Relaxed structures from a DFT study of Ti substituting for Ni at the Σ9 (221)[1-10] symmetric tilt grain boundary in CsCl-type NiAl

They can include metastable forms and reference structures, such as a clean host or a free molecule. Learned potentials proposed many of the starting structures, and made any amorphous part.

A slab (Al84Ni83Ti), relaxed in r2SCAN with the first 21 atoms held:
168
Lattice="6.075 6.075 0 -6.075 6.075 0 0 0 39.63" pbc="T T F"
Ni -2.024 4.349 16.581
Ni 2.026 4.349 16.581
Ni 0.001 10.424 16.581
Ni -4.049 5.957 16.733
Ni 0.001 5.957 16.733
Ni 4.051 5.957 16.733
Al -2.024 2.251 17.849
Al 2.026 2.251 17.849
Al 0.001 8.326 17.849
Al 0.001 0.313 17.891
Al -2.024 6.388 17.891
Al 2.026 6.388 17.891
Al -4.049 4.27 18.435
Al 0.001 4.27 18.435
Al 4.051 4.27 18.435
Ni 0.001 2.087 19.417
Ni -2.024 8.162 19.417
Ni 2.026 8.162 19.417
Ni -4.049 6.499 19.472
Ni 0.001 6.499 19.472
Ni 4.051 6.499 19.472
Al 0.002 0.61 6.496
Al -2.023 6.685 6.496
Al 2.027 6.685 6.496
Ni -4.047 8.02 7.013
Ni 0.003 8.02 7.013
Ni 4.053 8.02 7.013
Al 0.002 3.304 7.236
Al -2.023 9.379 7.236
Al 2.027 9.379 7.236
Ni -2.023 4.577 7.86
Ni 2.027 4.577 7.86
Ni 0.002 10.652 7.86
Al -4.048 5.936 8.208
Al 0.001 5.936 8.208
Al 4.051 5.936 8.208
Ni 0.002 1.225 8.837
Ni -2.023 7.3 8.837
Ni 2.027 7.3 8.837
Al -2.024 2.574 9.283
Al 2.026 2.574 9.283
Al 0.001 8.649 9.283
Ni 0.001 3.94 9.694
Ni -2.024 10.015 9.694
Ni 2.026 10.015 9.694
Al -2.024 5.277 10.21
Al 2.026 5.277 10.21
Al 0.001 11.352 10.21
Ni -4.049 6.618 10.672
Ni 0.001 6.618 10.672
Ni 4.051 6.618 10.672
Al 0.001 1.907 11.177
Al -2.024 7.982 11.177
Al 2.026 7.981 11.177
Ni -2.025 3.257 11.645
Ni 2.025 3.257 11.645
Ni 0 9.332 11.645
Al -4.05 4.59 12.102
Al 0 4.591 12.102
Al 4.05 4.59 12.102
Ni -2.026 5.953 12.623
Ni 2.024 5.953 12.623
Ni -0.001 12.028 12.623
Al -4.05 7.306 13.047
Al 0 7.306 13.047
Al 4.05 7.306 13.047
Ni 0 2.539 13.568
Ni -2.025 8.614 13.568
Ni 2.025 8.614 13.568
Al -2.025 3.953 14.038
Al 2.025 3.953 14.038
Al 0 10.027 14.038
Ni -4.051 5.316 14.409
Ni -0.001 5.316 14.409
Ni 4.049 5.316 14.409
Al 0 0.491 15.147
Al -2.025 6.566 15.147
Al 2.025 6.566 15.147
Ni -4.051 8.033 15.359
Ni -0.001 8.033 15.359
Ni 4.049 8.033 15.359
Al 0.001 3.279 15.898
Al -2.024 9.354 15.898
Al 2.026 9.354 15.898
Al -2.024 5.571 20.412
Al 2.026 5.57 20.413
Al 0.001 11.646 20.412
Al -2.025 2.721 20.873
Al 2.025 2.72 20.874
Ni -4.051 4.189 20.866
Ni -0.001 4.188 20.868
Ni 4.05 4.189 20.868
Al 0 8.795 20.873
Ni -0.001 1.577 21.798
Ni -2.024 7.652 21.798
Ni 2.025 7.651 21.796
Al -4.049 6.25 22.134
Al 0.001 6.248 22.136
Al 4.05 6.248 22.136
Ni -2.025 4.8 22.662
Ni 2.025 4.799 22.665
Ni 0 10.875 22.662
Al 0.001 3.511 23.17
Al -2.025 9.586 23.17
Al 2.025 9.586 23.166
Ni -2.025 2.153 23.574
Ni 2.025 2.152 23.577
Ni -0.001 8.228 23.574
Al 0 0.792 24.092
Al -2.025 6.867 24.092
Al 2.025 6.865 24.089
Ni -4.05 5.534 24.533
Ni -0.001 5.532 24.54
Ni 4.051 5.533 24.539
Al -2.025 4.178 25.043
Al 2.024 4.176 25.046
Al -0.001 10.253 25.043
Ni -0.001 2.822 25.527
Ni -2.026 8.897 25.528
Ni 2.025 8.896 25.518
Al -4.051 7.558 25.987
Al 0 7.562 25.98
Al 4.049 7.561 25.98
Ni -0.006 0.128 26.5
Ni -2.02 6.202 26.501
Ni 2.024 6.202 26.496
Al -4.052 4.86 26.904
Al 0.002 4.859 26.919
Al 4.046 4.859 26.919
Ni -2.022 3.554 27.429
Ni 2.024 3.551 27.435
Ni -0.005 9.628 27.43
Al 0.002 2.122 27.898
Al -2.031 8.197 27.899
Al 2.023 8.198 27.884
Ni -4.051 6.811 28.321
Ni 0.001 6.832 28.311
Ni 4.046 6.832 28.311
Al -2.025 5.586 29.083
Al 2.024 5.574 29.083
Al -0.002 11.661 29.083
Ni -4.05 4.13 29.194
Ni 0 4.127 29.225
Ni 4.05 4.128 29.225
Al -2.027 2.803 29.745
Al 0.001 8.878 29.745
Al 2.024 2.785 29.751
Ni -0.011 1.724 30.385
Ni -2.016 7.799 30.387
Ni 2.024 7.783 30.359
Ni 0.007 6.199 30.632
Ni 4.043 6.199 30.632
Ni -4.049 6.17 30.675
Al 2.025 9.861 31.613
Al 0.055 3.803 31.667
Al -2.08 9.877 31.668
Al -2.024 6.018 31.953
Al 2.025 6.009 31.994
Al 0 12.094 31.953
Al -4.052 7.878 32.343
Al 0.017 7.908 32.328
Al 4.032 7.908 32.329
Ni 2.025 4.008 33.141
Ni -2.044 4.065 33.136
Ni -0.032 5.582 33.145
Ni 4.084 5.582 33.145
Ni 0.019 10.139 33.136
Ti -4.05 5.343 33.677

A slab (Al84Ni83Ti, net moment 1.7 μB), relaxed in r2SCAN with the first 21 atoms held:
168
Lattice="6.075 6.075 0 -6.075 6.075 0 0 0 39.63" pbc="T T F"
Ni -2.024 4.349 16.581
Ni 2.026 4.349 16.581
Ni 0.001 10.424 16.581
Ni -4.049 5.957 16.733
Ni 0.001 5.957 16.733
Ni 4.051 5.957 16.733
Al -2.024 2.251 17.849
Al 2.026 2.251 17.849
Al 0.001 8.326 17.849
Al 0.001 0.313 17.891
Al -2.024 6.388 17.891
Al 2.026 6.388 17.891
Al -4.049 4.27 18.435
Al 0.001 4.27 18.435
Al 4.051 4.27 18.435
Ni 0.001 2.087 19.417
Ni -2.024 8.162 19.417
Ni 2.026 8.162 19.417
Ni -4.049 6.499 19.472
Ni 0.001 6.499 19.472
Ni 4.051 6.499 19.472
Al 0.002 0.61 6.496
Al -2.022 6.685 6.496
Al 2.028 6.685 6.496
Ni -4.047 8.02 7.014
Ni 0.003 8.02 7.013
Ni 4.053 8.02 7.014
Al 0.002 3.304 7.236
Al -2.023 9.379 7.236
Al 2.027 9.379 7.236
Ni -2.023 4.577 7.86
Ni 2.027 4.577 7.86
Ni 0.002 10.652 7.86
Al -4.048 5.936 8.208
Al 0.002 5.936 8.208
Al 4.051 5.935 8.208
Ni 0.002 1.225 8.837
Ni -2.023 7.3 8.837
Ni 2.027 7.3 8.837
Al -2.024 2.574 9.283
Al 2.026 2.574 9.283
Al 0.001 8.649 9.283
Ni 0.001 3.94 9.694
Ni -2.024 10.015 9.694
Ni 2.026 10.015 9.694
Al -2.024 5.277 10.21
Al 2.026 5.277 10.21
Al 0.001 11.352 10.21
Ni -4.049 6.618 10.672
Ni 0.001 6.618 10.672
Ni 4.051 6.618 10.672
Al 0.001 1.907 11.177
Al -2.024 7.981 11.177
Al 2.026 7.981 11.177
Ni -2.025 3.257 11.645
Ni 2.025 3.257 11.645
Ni 0 9.332 11.645
Al -4.049 4.59 12.102
Al 0.001 4.59 12.102
Al 4.05 4.59 12.102
Ni -2.025 5.953 12.623
Ni 2.025 5.953 12.623
Ni -0.001 12.028 12.623
Al -4.05 7.306 13.047
Al 0 7.306 13.047
Al 4.05 7.306 13.047
Ni 0 2.539 13.568
Ni -2.025 8.614 13.568
Ni 2.025 8.614 13.568
Al -2.025 3.953 14.038
Al 2.025 3.953 14.038
Al 0 10.027 14.038
Ni -4.051 5.316 14.409
Ni -0.001 5.316 14.409
Ni 4.049 5.316 14.409
Al 0 0.491 15.147
Al -2.025 6.566 15.147
Al 2.025 6.566 15.147
Ni -4.051 8.033 15.359
Ni -0.001 8.033 15.359
Ni 4.049 8.033 15.359
Al 0.001 3.279 15.898
Al -2.024 9.354 15.898
Al 2.026 9.354 15.898
Al -2.024 5.571 20.412
Al 2.026 5.571 20.412
Al 0.001 11.646 20.412
Al -2.025 2.72 20.873
Al 2.025 2.72 20.874
Ni -4.051 4.188 20.867
Ni -0.001 4.189 20.867
Ni 4.049 4.189 20.867
Al 0 8.795 20.874
Ni 0 1.576 21.797
Ni -2.025 7.651 21.797
Ni 2.025 7.652 21.796
Al -4.05 6.248 22.136
Al 0 6.249 22.135
Al 4.051 6.249 22.135
Ni -2.025 4.799 22.663
Ni 2.025 4.799 22.663
Ni 0 10.874 22.663
Al 0 3.511 23.168
Al -2.025 9.586 23.168
Al 2.025 9.586 23.169
Ni -2.025 2.152 23.574
Ni 2.025 2.152 23.575
Ni -0.002 8.227 23.573
Al 0.001 0.79 24.091
Al -2.026 6.865 24.092
Al 2.025 6.866 24.089
Ni -4.051 5.532 24.539
Ni -0.001 5.532 24.537
Ni 4.051 5.532 24.536
Al -2.026 4.177 25.045
Al 2.024 4.178 25.043
Al -0.001 10.252 25.045
Ni 0.001 2.822 25.524
Ni -2.027 8.897 25.524
Ni 2.024 8.896 25.523
Al -4.051 7.558 25.986
Al -0.002 7.56 25.978
Al 4.05 7.56 25.978
Ni -0.001 0.126 26.5
Ni -2.024 6.201 26.5
Ni 2.024 6.203 26.497
Al -4.051 4.857 26.915
Al 0 4.859 26.916
Al 4.048 4.859 26.916
Ni -2.023 3.55 27.433
Ni 2.024 3.555 27.426
Ni -0.004 9.624 27.433
Al 0.003 2.122 27.892
Al -2.031 8.197 27.892
Al 2.023 8.197 27.889
Ni -4.051 6.815 28.327
Ni -0.002 6.832 28.307
Ni 4.049 6.832 28.306
Al -2.026 5.579 29.073
Al 2.024 5.577 29.077
Al -0.001 11.655 29.073
Ni -4.05 4.121 29.214
Ni -0.004 4.124 29.221
Ni 4.053 4.125 29.221
Al 2.024 2.802 29.735
Al -2.025 2.797 29.752
Al -0.002 8.873 29.752
Ni 0.001 1.709 30.371
Ni -2.028 7.785 30.371
Ni 2.024 7.783 30.368
Ni 0.008 6.193 30.624
Ni 4.042 6.193 30.624
Ni -4.05 6.157 30.679
Al 0.037 3.794 31.666
Al -2.063 9.869 31.666
Al 2.025 9.855 31.659
Al -2.024 5.977 31.933
Al -0.001 12.052 31.933
Al 2.025 6.003 31.989
Al -4.052 7.904 32.283
Al -0.006 7.89 32.32
Al 4.056 7.89 32.321
Ni -2.015 4.03 33.139
Ni 2.024 4.005 33.133
Ni -0.031 5.579 33.145
Ni 4.082 5.578 33.145
Ni -0.01 10.104 33.139
Ti -4.05 5.42 33.7
